Relaxed structures: NaGaAs

Films of NaGaAs with (001) faces were cut to different thicknesses. Each has the bulk's composition, and bare surfaces. Indices refer to the conventional cell of the ordered crystal (C2/m). The in-plane lattice was held at the bulk's, and all atoms relaxed.

NaGaAs (C2/m), relaxed in HSE06:
{"group": "C2/m", "cell": {"a": 9.765, "b": 4.01, "c": 7.281, "beta": 99.69}, "sites": [["As", "4i", 0.1773, 0, 0.7683], ["Ga", "4i", 0.1175, 0.5, 0.9508], ["Na", "4i", 0.1263, 0, 0.3449]]}

The (001) surface of NaGaAs (C2/m), 7.1 Å film, relaxed in HSE06:
6
Lattice="4.0102 0 0 -2.0051 4.8834 0 0 0 17.8687" pbc="T T F"
Na 0 2.042 6.619
As 2.005 4.09 7.229
Ga 0 4.869 8.578
Ga 2.005 2.451 9.291
As 0 3.229 10.64
Na 0 0.394 11.249

The (001) surface of NaGaAs (C2/m), 7.1 Å film, relaxed in PBEsol:
6
Lattice="3.993 0 0 -1.9965 4.8617 0 0 0 17.8687" pbc="T T F"
Na 0 2.032 6.651
As 1.996 4.077 7.23
Ga 0 4.847 8.586
Ga 1.996 2.44 9.282
As 0 3.21 10.638
Na 0 0.394 11.218

The (001) surface of NaGaAs (C2/m), 7.1 Å film, relaxed in r2SCAN:
6
Lattice="4.0047 0 0 -2.0024 4.8752 0 0 0 17.8687" pbc="T T F"
Na 0 2.041 6.653
As 2.002 4.086 7.239
Ga 0 4.868 8.58
Ga 2.002 2.439 9.289
As 0 3.221 10.63
Na 0 0.391 11.216

The (001) surface of NaGaAs (C2/m), 14.2 Å film, relaxed in HSE06:
12
Lattice="4.0102 0 0 -2.0051 4.8834 0 0 0 24.9833" pbc="T T F"
Na 0 2.044 6.58
As 2.005 4.089 7.202
Ga 2.005 0.003 8.542
Ga 2.005 2.443 9.251
As 0 3.231 10.571
Na 0 0.407 11.373
Na 0 3.247 13.61
As 0 0.423 14.413
Ga 2.005 1.211 15.732
Ga 2.005 3.651 16.441
As 0 4.448 17.781
Na 0 1.61 18.404

The (001) surface of NaGaAs (C2/m), 14.2 Å film, relaxed in PBEsol:
12
Lattice="3.993 0 0 -1.9965 4.8617 0 0 0 24.9833" pbc="T T F"
Na 0 2.037 6.642
As 1.996 4.08 7.236
Ga 1.996 0.008 8.582
Ga 1.996 2.438 9.274
As 0 3.217 10.6
Na 0 0.411 11.363
Na 0 3.227 13.62
As 0 0.421 14.383
Ga 1.996 1.2 15.709
Ga 1.996 3.63 16.402
As 0 4.42 17.748
Na 0 1.601 18.341

The (001) surface of NaGaAs (C2/m), 14.2 Å film, relaxed in r2SCAN:
12
Lattice="4.0047 0 0 -2.0024 4.8752 0 0 0 24.9833" pbc="T T F"
Na 0 2.047 6.645
As 2.002 4.089 7.243
Ga 2.002 0.013 8.576
Ga 2.002 2.437 9.281
As 0 3.228 10.595
Na 0 0.408 11.361
Na 0 3.24 13.622
As 0 0.42 14.389
Ga 2.002 1.212 15.702
Ga 2.002 3.635 16.408
As 0 4.434 17.74
Na 0 1.601 18.338

The (001) surface of NaGaAs (C2/m), 21.3 Å film, relaxed in HSE06:
18
Lattice="4.0102 0 0 -2.0051 4.8834 0 0 0 32.098" pbc="T T F"
Na 0 2.043 6.548
As 2.005 4.088 7.171
Ga 2.005 0.002 8.511
Ga 2.005 2.442 9.22
As 0 3.23 10.539
Na 0 0.406 11.345
Na 0 3.248 13.576
As 0 0.422 14.386
Ga 2.005 1.228 15.696
Ga 2.005 3.644 16.402
As 0 4.45 17.712
Na 0 1.624 18.522
Na 0 4.467 20.753
As 0 1.643 21.559
Ga 2.005 2.43 22.878
Ga 2.005 4.87 23.587
As 2.005 0.785 24.927
Na 0 2.83 25.55

The (001) surface of NaGaAs (C2/m), 21.3 Å film, relaxed in PBEsol:
18
Lattice="3.993 0 0 -1.9965 4.8617 0 0 0 32.098" pbc="T T F"
Na 0 2.039 6.64
As 1.996 4.081 7.234
Ga 1.996 0.009 8.58
Ga 1.996 2.439 9.273
As 0 3.218 10.598
Na 0 0.412 11.365
Na 0 3.232 13.617
As 0 0.424 14.388
Ga 1.996 1.223 15.703
Ga 1.996 3.628 16.395
As 0 4.427 17.71
Na 0 1.619 18.481
Na 0 4.439 20.733
As 0 1.633 21.499
Ga 1.996 2.412 22.825
Ga 1.996 4.842 23.518
As 1.996 0.77 24.864
Na 0 2.812 25.458

The (001) surface of NaGaAs (C2/m), 21.3 Å film, relaxed in r2SCAN:
18
Lattice="4.0047 0 0 -2.0024 4.8752 0 0 0 32.098" pbc="T T F"
Na 0 2.049 6.644
As 2.002 4.09 7.242
Ga 2.002 0.014 8.575
Ga 2.002 2.438 9.28
As 0 3.229 10.593
Na 0 0.409 11.363
Na 0 3.245 13.619
As 0 0.423 14.392
Ga 2.002 1.231 15.698
Ga 2.002 3.633 16.4
As 0 4.441 17.705
Na 0 1.619 18.479
Na 0 4.455 20.735
As 0 1.635 21.505
Ga 2.002 2.426 22.818
Ga 2.002 4.85 23.523
As 2.002 0.774 24.856
Na 0 2.816 25.454
